Relaxed structures from a DFT study of IrF5 adsorbed on Si-terminated IrSi(011) (axes b < a < c)

They can include metastable forms and reference structures, such as a clean host or a free molecule. Learned potentials proposed many of the starting structures, and made any amorphous part.

A slab (F5Ir49Si48), relaxed in rev-vdW-DF2 with the first 48 atoms held:
102
Lattice="13.176 0 0 -5.5698 11.9409 0 0 0 25" pbc="T T F"
Si 6.923 2.416 6
Si -0.296 2.818 6
Si 2.237 5.401 6
Si 8.194 5.803 6
Si -2.449 8.386 6
Si 3.507 8.788 6
Si 6.04 11.371 6
Si -1.179 11.774 6
Ir 0.398 0.6 6.788
Ir 4.62 2.107 6.788
Ir 8.888 3.585 6.788
Ir -0.066 5.092 6.788
Ir 4.201 6.571 6.788
Ir 8.423 8.078 6.788
Ir -0.485 9.556 6.788
Ir 3.737 11.063 6.788
Ir 6.696 0.194 7.05
Ir 10.963 1.672 7.05
Ir 2.009 3.179 7.05
Ir 6.277 4.657 7.05
Ir -2.677 6.164 7.05
Ir 1.59 7.643 7.05
Ir 5.812 9.15 7.05
Ir -3.096 10.628 7.05
Si 2.703 0.961 7.837
Si 8.66 1.364 7.837
Si 11.193 3.947 7.837
Si 3.973 4.349 7.837
Si 6.506 6.932 7.837
Si -0.713 7.334 7.837
Si 1.82 9.917 7.837
Si 7.777 10.319 7.837
Si 12.434 0.724 8.916
Si 5.215 1.126 8.916
Si 7.747 3.709 8.916
Si 0.528 4.111 8.916
Si 3.061 6.694 8.916
Si 9.018 7.096 8.916
Si -1.625 9.68 8.916
Si 4.331 10.082 8.916
Ir 10.131 0.415 9.704
Ir 1.222 1.894 9.704
Ir 5.444 3.401 9.704
Ir 9.712 4.879 9.704
Ir 0.758 6.386 9.704
Ir 5.025 7.864 9.704
Ir -3.929 9.371 9.704
Ir 0.339 10.849 9.704
Ir 7.522 1.499 9.911
Ir 11.794 2.958 9.897
Ir 2.835 4.489 9.903
Ir 7.105 5.949 9.892
Ir -1.849 7.477 9.903
Ir 2.423 8.944 9.907
Ir 6.641 10.447 9.915
Ir -2.258 11.931 9.903
Si 3.517 2.269 10.737
Si 9.5 2.652 10.742
Si -1.161 5.255 10.68
Si 4.807 5.647 10.732
Si -4.56 11.605 10.736
Si 7.326 8.213 10.793
Si 0.134 8.62 10.756
Si 2.628 11.223 10.753
Si -3.255 8.481 11.845
Si 0.107 2.128 11.872
Si 6.147 2.5 11.881
Si 8.593 5.135 11.886
Si 1.438 5.514 11.9
Si 3.914 8.138 11.885
Si -0.759 11.109 11.88
Si 5.258 11.457 11.89
Ir -2.554 6.261 12.499
Ir 6.849 0.29 12.608
Ir 10.969 1.864 12.576
Ir 2.158 3.285 12.553
Ir 6.288 4.858 12.551
Ir 1.6 7.83 12.603
Ir 5.971 9.258 12.632
Ir -3.072 10.825 12.555
Ir -0.509 4.324 12.703
Ir 4.202 1.364 12.811
Ir 8.382 2.908 12.788
Ir 3.682 5.878 12.801
Ir -1.017 8.845 12.784
Ir 3.315 10.317 12.82
Ir 7.499 11.849 12.81
Ir 8.019 7.352 12.892
Si 9.104 0.664 13.423
Si 1.871 1.073 13.408
Si 4.411 3.648 13.405
Si 5.656 7.042 13.422
Si 8.233 9.638 13.44
Si 0.971 10 13.433
Si 10.38 4.045 13.534
Si -0.285 6.587 13.527
F 8.587 6.572 15.111
F -2.489 8.469 15.097
F 10.34 4.377 15.206
Ir -2.633 6.543 15.156
F -0.463 6.542 15.227
F -2.657 6.45 17.106

A slab (F5Ir49Si48), relaxed in rev-vdW-DF2 with the first 48 atoms held:
102
Lattice="13.176 0 0 -5.5698 11.9409 0 0 0 25" pbc="T T F"
Si 6.923 2.416 6
Si -0.296 2.818 6
Si 2.237 5.401 6
Si 8.194 5.803 6
Si -2.449 8.386 6
Si 3.507 8.788 6
Si 6.04 11.371 6
Si -1.179 11.774 6
Ir 0.398 0.6 6.788
Ir 4.62 2.107 6.788
Ir 8.888 3.585 6.788
Ir -0.066 5.092 6.788
Ir 4.201 6.571 6.788
Ir 8.423 8.078 6.788
Ir -0.485 9.556 6.788
Ir 3.737 11.063 6.788
Ir 6.696 0.194 7.05
Ir 10.963 1.672 7.05
Ir 2.009 3.179 7.05
Ir 6.277 4.657 7.05
Ir -2.677 6.164 7.05
Ir 1.59 7.643 7.05
Ir 5.812 9.15 7.05
Ir -3.096 10.628 7.05
Si 2.703 0.961 7.837
Si 8.66 1.364 7.837
Si 11.193 3.947 7.837
Si 3.973 4.349 7.837
Si 6.506 6.932 7.837
Si -0.713 7.334 7.837
Si 1.82 9.917 7.837
Si 7.777 10.319 7.837
Si 12.434 0.724 8.916
Si 5.215 1.126 8.916
Si 7.747 3.709 8.916
Si 0.528 4.111 8.916
Si 3.061 6.694 8.916
Si 9.018 7.096 8.916
Si -1.625 9.68 8.916
Si 4.331 10.082 8.916
Ir 10.131 0.415 9.704
Ir 1.222 1.894 9.704
Ir 5.444 3.401 9.704
Ir 9.712 4.879 9.704
Ir 0.758 6.386 9.704
Ir 5.025 7.864 9.704
Ir -3.929 9.371 9.704
Ir 0.339 10.849 9.704
Ir 7.524 1.502 9.901
Ir -1.377 2.971 9.906
Ir 2.855 4.516 9.937
Ir 7.121 5.974 9.908
Ir -1.857 7.468 9.896
Ir 2.425 8.934 9.89
Ir 6.638 10.454 9.938
Ir -2.253 11.929 9.909
Si 3.513 2.277 10.736
Si 9.502 2.647 10.739
Si -1.171 5.253 10.727
Si 4.835 5.655 10.732
Si 0.122 8.622 10.72
Si 2.633 11.211 10.742
Si -4.542 11.607 10.741
Si 7.258 8.265 10.772
Si 3.909 8.125 11.764
Si 0.114 2.133 11.897
Si 6.109 2.496 11.919
Si 8.581 5.101 11.864
Si 1.397 5.485 11.894
Si -3.227 8.472 11.87
Si -0.747 11.058 11.93
Si 5.258 11.434 11.899
Ir 6.868 0.266 12.523
Ir 6.235 4.839 12.504
Ir -2.525 6.242 12.524
Ir 1.59 7.832 12.521
Ir 10.97 1.838 12.575
Ir 2.177 3.268 12.564
Ir -3.078 10.793 12.582
Ir -1.001 8.813 12.748
Ir 5.908 9.267 12.729
Ir 4.206 1.328 12.753
Ir 8.365 2.873 12.794
Ir -0.491 4.332 12.764
Ir 3.6 5.841 12.751
Ir 7.987 7.295 12.757
Ir 7.498 11.823 12.79
Ir 3.288 10.294 12.869
Si 9.084 0.632 13.436
Si 1.871 1.065 13.402
Si 10.347 4.047 13.408
Si 8.206 9.572 13.395
Si 4.395 3.63 13.602
Si -0.301 6.617 13.619
Si 0.939 9.996 13.644
Si 6.066 6.646 14.049
Ir 4.131 7.924 14.149
F 4.479 3.616 15.212
F -0.174 6.564 15.224
F 0.767 10.158 15.234
F 6.538 6.367 15.568
F 3.307 8.359 15.81
